Relaxed surfaces of SrCuGa (P213)

Miller indices refer to the conventional cell with roughly a = 6.6 Å. A slab's termination, or an adsorbate's site, needn't be the most stable one. Unless it was free, the lattice is the bulk crystal's, which may come from another functional.

A (201) slab with S added as an adsorbate (12 Cu, 12 Ga, 1 S and 12 Sr atoms), relaxed in RPBE with the first 19 atoms held:
37
Lattice="6.7284 0 0 0 15.0452 0 0 0 23.9232" pbc="T T F"
Cu 2.546 3.496 7.229
Cu 4.397 14.904 7.218
Ga 4.203 5.244 7.358
Sr 2.507 12.374 7.442
Sr 4.106 8.577 7.503
Ga 2.403 1.136 7.678
Ga 0.745 9.476 7.838
Ga 5.995 13.235 7.849
Sr 6.04 2.446 8.04
Sr 0.819 6.167 8.008
Cu 5.767 10.995 8.627
Cu 0.83 14.79 8.886
Cu 4.547 6.071 9.607
Cu 2.223 9.672 9.797
Sr 2.702 3.497 10.389
Ga 4.025 11.235 10.354
Sr 4.067 14.725 10.382
Ga 2.782 7.412 10.627
Ga 6.146 4.624 10.797
Ga 0.563 0.757 11.045
Sr 6.067 8.523 11.046
Sr 0.696 12.368 11.086
Cu 5.597 2.39 11.481
Cu 1.19 5.957 11.822
Cu 4.269 12.253 12.542
Cu 2.197 0.831 12.81
Ga 3.925 2.453 13.278
Sr 2.683 9.58 13.398
Sr 4.228 5.779 13.516
Ga 5.789 10.808 13.738
Ga 2.686 13.71 13.653
Sr 0.768 3.432 13.985
Ga 0.901 6.762 14.079
Cu 5.927 8.46 14.211
Sr 5.843 14.823 14.196
Cu 0.981 12.15 14.262
S 5.156 2.455 15.29

A (201) slab with S added as an adsorbate (12 Cu, 12 Ga, 1 S and 12 Sr atoms), relaxed in RPBE with the first 19 atoms held:
37
Lattice="6.7284 0 0 0 15.0452 0 0 0 23.9232" pbc="T T F"
Cu 2.546 3.496 7.229
Cu 4.397 14.904 7.218
Ga 4.203 5.244 7.358
Sr 2.507 12.374 7.442
Sr 4.106 8.577 7.503
Ga 2.403 1.136 7.678
Ga 0.745 9.476 7.838
Ga 5.995 13.235 7.849
Sr 6.04 2.446 8.04
Sr 0.819 6.167 8.008
Cu 5.767 10.995 8.627
Cu 0.83 14.79 8.886
Cu 4.547 6.071 9.607
Cu 2.223 9.672 9.797
Sr 2.702 3.497 10.389
Ga 4.025 11.235 10.354
Sr 4.067 14.725 10.382
Ga 2.782 7.412 10.627
Ga 6.146 4.624 10.797
Ga 0.595 0.842 11.033
Sr 6.096 8.529 11.048
Sr 0.692 12.354 11.024
Cu 5.549 2.398 11.693
Cu 1.192 5.934 11.78
Cu 4.454 12.187 12.582
Cu 2.218 0.929 12.843
Sr 4.165 5.781 13.334
Sr 2.765 9.661 13.382
Ga 2.768 13.715 13.494
Ga 3.965 2.417 13.568
Ga 5.942 10.609 13.752
Ga 1.187 6.924 14.029
Sr 5.957 14.731 13.993
Sr 0.595 3.62 14.102
Cu 1.035 12.157 14.15
Cu 5.867 8.309 14.453
S 6.127 6.172 15.426

A (201) slab (12 Cu, 12 Ga and 12 Sr atoms), relaxed in RPBE with the first 19 atoms held:
36
Lattice="6.7284 0 0 0 15.0452 0 0 0 23.9232" pbc="T T F"
Cu 2.546 3.496 7.229
Cu 4.397 14.904 7.218
Ga 4.203 5.244 7.358
Sr 2.507 12.374 7.442
Sr 4.106 8.577 7.503
Ga 2.403 1.136 7.678
Ga 0.745 9.476 7.838
Ga 5.995 13.235 7.849
Sr 6.04 2.446 8.04
Sr 0.819 6.167 8.008
Cu 5.767 10.995 8.627
Cu 0.83 14.79 8.886
Cu 4.547 6.071 9.607
Cu 2.223 9.672 9.797
Sr 2.702 3.497 10.389
Ga 4.025 11.235 10.354
Sr 4.067 14.725 10.382
Ga 2.782 7.412 10.627
Ga 6.146 4.624 10.797
Sr 6.07 8.538 11.045
Sr 0.702 12.356 11.04
Ga 0.644 0.819 11.064
Cu 5.562 2.37 11.623
Cu 1.186 5.962 11.818
Cu 4.215 12.28 12.541
Cu 2.376 1.019 12.783
Sr 4.172 5.849 13.412
Sr 2.68 9.577 13.383
Ga 4.092 2.524 13.58
Ga 2.644 13.83 13.563
Ga 5.788 10.874 13.731
Sr 0.729 3.446 13.916
Sr 5.89 14.689 13.98
Ga 0.822 6.771 14.071
Cu 5.894 8.517 14.213
Cu 1.045 12.163 14.208
